Relaxed surfaces of SrAl4O7 (C2/c)

Miller indices refer to the conventional cell with roughly a = 13.1 Å, b = 9.0 Å, c = 5.5 Å, beta = 106.4°. A slab's termination, or an adsorbate's site, needn't be the most stable one. Unless it was free, the lattice is the bulk crystal's, which may come from another functional.

A (100) slab (16 Al, 28 O and 4 Sr atoms), relaxed in RPBE:
48
Lattice="5.6451 0 0 0 9.1891 0 0 0 28.217" pbc="T T F"
O 3.31 4.823 8.171
Sr 4.297 7.097 8.421
O 3.178 0.002 9.112
O 5.06 2.297 9.118
Al 4.355 3.833 9.277
O 0.21 8.707 9.286
Al 1.984 5.04 9.456
O 2.239 6.735 9.743
Al 4.651 0.745 9.751
O 0.132 4.961 9.913
Al 1.815 8.442 9.92
O 2.894 3.79 10.383
O 4.51 0.593 11.628
O 1.71 8.91 11.674
Al 0.093 5.407 11.824
Al 2.901 3.78 12.146
O 5.208 7.031 12.265
O 1.654 4.982 12.55
Al 0.082 8.705 12.48
Al 2.956 0.622 12.622
O 4.527 4.336 12.587
O 2.452 2.271 12.887
Sr 3.338 6.38 14.041
O 0.378 0.234 14.086
O 3.304 8.955 14.131
Sr 0.344 2.809 14.176
O 1.23 6.918 15.33
O 4.801 4.853 15.63
Al 0.726 8.567 15.595
Al 3.601 0.484 15.737
O 2.028 4.207 15.667
O 4.12 2.158 15.952
Al 0.781 5.409 16.071
Al 3.59 3.782 16.393
O 1.972 0.279 16.543
O 4.818 8.596 16.589
O 0.789 5.399 17.834
Al 1.867 0.747 18.297
O 3.55 4.228 18.304
O 1.443 2.454 18.474
Al 4.677 8.444 18.466
Al 1.698 4.15 18.761
O 3.472 0.482 18.931
Al 4.972 5.357 18.94
O 4.267 6.892 19.099
O 0.504 9.187 19.105
Sr 5.03 2.092 19.796
O 0.372 4.366 20.046

A (100) slab with H added as an adsorbate (16 Al, 1 H, 28 O and 4 Sr atoms, net moment 0.3 μB), relaxed in RPBE with the first 36 atoms held:
49
Lattice="5.6451 0 0 0 9.1891 0 0 0 28.217" pbc="T T F"
O 3.31 4.823 6.921
Sr 4.297 7.097 7.171
O 3.178 0.002 7.862
O 5.06 2.297 7.868
Al 4.355 3.833 8.027
O 0.21 8.707 8.036
Al 1.984 5.04 8.206
Al 4.651 0.745 8.501
O 2.239 6.735 8.493
O 0.132 4.961 8.663
Al 1.815 8.442 8.67
O 2.894 3.79 9.133
O 4.51 0.593 10.378
O 1.71 8.91 10.424
Al 0.093 5.407 10.574
Al 2.901 3.78 10.896
O 5.208 7.031 11.015
Al 0.082 8.705 11.23
O 4.527 4.336 11.337
O 1.654 4.982 11.3
Al 2.956 0.622 11.372
O 2.452 2.271 11.637
O 0.378 0.234 12.836
Sr 3.338 6.38 12.791
Sr 0.344 2.809 12.926
O 3.304 8.955 12.881
O 1.23 6.918 14.08
Al 0.726 8.567 14.345
O 2.028 4.207 14.417
O 4.801 4.853 14.38
Al 3.601 0.484 14.487
O 4.12 2.158 14.702
Al 0.781 5.409 14.821
Al 3.59 3.782 15.143
O 1.972 0.279 15.293
O 4.818 8.596 15.339
O 0.742 5.397 16.632
O 3.515 4.275 16.952
Al 1.892 0.795 17.06
Al 4.745 8.562 17.159
O 1.393 2.457 17.318
O 3.507 0.487 17.705
Al 1.709 4.158 17.684
Al 4.907 5.212 17.674
O 4.24 6.919 17.843
O 0.594 9.09 17.863
H 3.345 6.933 18.237
Sr 5.094 2.062 18.857
O 0.244 4.353 18.868
